Relaxed structures from a DFT study of gaseous Ni(O)H; name: hydridooxonickel

They can include metastable forms and fragments. An ion may have rearranged or come apart. Learned potentials proposed many of the starting structures.

The neutral form of Ni(O)H (1 H, 1 Ni and 1 O atoms, quartet), relaxed in ωB97X-D3(BJ):
3
pbc="F F F"
Ni -0.17 -0.043 -0.157
O -0.641 0.909 1.175
H 0.811 -0.866 -1.017

The anion of Ni(O)H (1 H, 1 Ni and 1 O atoms, charge -1, triplet), relaxed in ωB97X-D3(BJ):
3
pbc="F F F"
Ni 0.005 0.006 0.006
O -0.972 -0.954 -0.924
H 0.966 0.949 0.918
